Relaxed structures from a DFT study of a free-standing (100) film of 6 cation layers cut from monoclinic (P21/c) ZrO2; with 1 H2O taken up on each face per 28 Å² cell

They can include metastable forms, forms that only their symmetry keeps from distorting, and reference structures, such as a clean host or a free molecule. Many lattices were held, and may come from another functional. Learned potentials proposed many of the starting structures, and made any amorphous part.

A film (4 H, 26 O and 12 Zr atoms), relaxed in r2SCAN+rVV10:
42
Lattice="5.2336 0 0 0 5.2913 0 0 0 31.5" pbc="T T F"
H 3.398 0.036 7.024
O 3.662 0.413 7.868
H 5.204 0.833 8.072
O 0.767 1.292 8.471
O 1.473 3.966 8.501
Zr 2.339 0.231 9.419
Zr 0.268 2.97 9.67
O 3.875 1.569 10.414
O 3.94 4.207 10.379
O 1.36 1.696 10.923
O 1.266 4.327 11.023
Zr 4.99 0.343 11.809
Zr 2.847 2.966 11.818
O 4.422 2.138 12.843
O 3.462 4.767 12.847
O 0.837 0.291 13.582
O 1.804 2.919 13.596
Zr 0.231 2.081 14.625
Zr 2.397 4.73 14.615
O 3.888 0.727 15.486
O 3.976 3.375 15.487
O 1.359 0.849 16.015
O 1.271 3.497 16.017
Zr 2.848 2.142 16.876
Zr 5.014 4.784 16.887
O 4.422 1.305 17.905
O 3.454 3.932 17.92
O 1.805 2.085 18.658
O 0.844 4.747 18.656
Zr 0.23 1.258 19.684
Zr 2.373 3.88 19.693
O 3.882 5.188 20.478
O 3.976 2.527 20.578
O 1.323 0.017 21.123
O 1.258 2.654 21.088
Zr 2.885 1.253 21.832
Zr 4.956 3.993 22.082
O 4.09 0.257 23.001
O 3.385 2.932 23.03
H 2.589 3.391 23.43
O 1.047 3.814 23.632
H 0.781 4.191 24.476

A film (4 H, 26 O and 12 Zr atoms), relaxed in r2SCAN+rVV10:
42
Lattice="5.2336 0 0 0 5.2913 0 0 0 31" pbc="T T F"
H 4.46 2.691 7.015
O 4.196 3.068 7.859
H 2.655 3.488 8.065
O 1.149 1.328 8.493
O 1.858 3.945 8.465
Zr 0.285 2.886 9.41
Zr 2.356 0.334 9.662
O 3.918 1.571 10.37
O 3.982 4.225 10.405
O 1.264 4.354 10.916
O 1.359 1.694 11.015
Zr 5.011 0.332 11.809
Zr 2.867 3.001 11.8
O 4.397 2.137 12.836
O 3.434 4.8 12.833
O 0.818 0.289 13.588
O 1.788 2.954 13.575
Zr 0.227 2.105 14.605
Zr 2.394 4.747 14.616
O 3.884 0.747 15.484
O 3.973 3.393 15.469
O 1.354 0.873 16.003
O 1.267 3.518 16.008
Zr 2.846 2.159 16.865
Zr 5.017 4.811 16.878
O 4.41 1.33 17.913
O 3.447 3.959 17.892
O 1.779 2.12 18.634
O 0.822 4.771 18.655
Zr 0.229 1.303 19.691
Zr 2.387 3.902 19.662
O 3.881 5.201 20.469
O 3.945 2.574 20.597
O 1.355 0.028 21.076
O 1.273 2.707 21.084
Zr 4.978 4.046 21.786
Zr 2.847 1.263 22.126
O 4.35 0.242 22.959
O 3.762 2.953 23.109
H 0.637 1.009 23.606
O 1.586 1.235 23.614
H 3.505 3.254 23.985

A film (4 H, 26 O and 12 Zr atoms), relaxed in r2SCAN+rVV10:
42
Lattice="5.2336 0 0 0 5.2913 0 0 0 31.5" pbc="T T F"
H 4.437 3.134 7.013
O 4.169 2.827 7.883
H 2.603 2.391 8.059
O 1.809 1.917 8.437
O 1.201 4.535 8.486
Zr 0.272 3.063 9.408
Zr 2.342 0.313 9.689
O 3.914 1.637 10.431
O 3.916 4.301 10.377
O 1.296 1.672 10.933
O 1.267 4.327 11.034
Zr 4.996 0.377 11.833
Zr 2.847 2.994 11.818
O 4.382 2.139 12.885
O 3.447 4.778 12.852
O 0.831 0.308 13.603
O 1.787 2.939 13.595
Zr 0.226 2.102 14.641
Zr 2.392 4.745 14.63
O 3.882 0.741 15.502
O 3.968 3.392 15.502
O 1.355 0.87 16.031
O 1.265 3.518 16.028
Zr 2.842 2.162 16.892
Zr 5.008 4.807 16.902
O 4.418 1.334 17.917
O 3.447 3.961 17.933
O 1.801 2.119 18.675
O 0.837 4.781 18.672
Zr 0.224 1.3 19.697
Zr 2.368 3.921 19.706
O 3.875 5.231 20.493
O 3.971 2.57 20.59
O 1.317 0.065 21.135
O 1.252 2.702 21.103
Zr 2.878 1.303 21.844
Zr 4.95 4.045 22.096
O 4.086 0.311 23.014
O 3.377 2.984 23.041
H 2.582 3.444 23.442
O 1.043 3.874 23.646
H 0.781 4.257 24.487
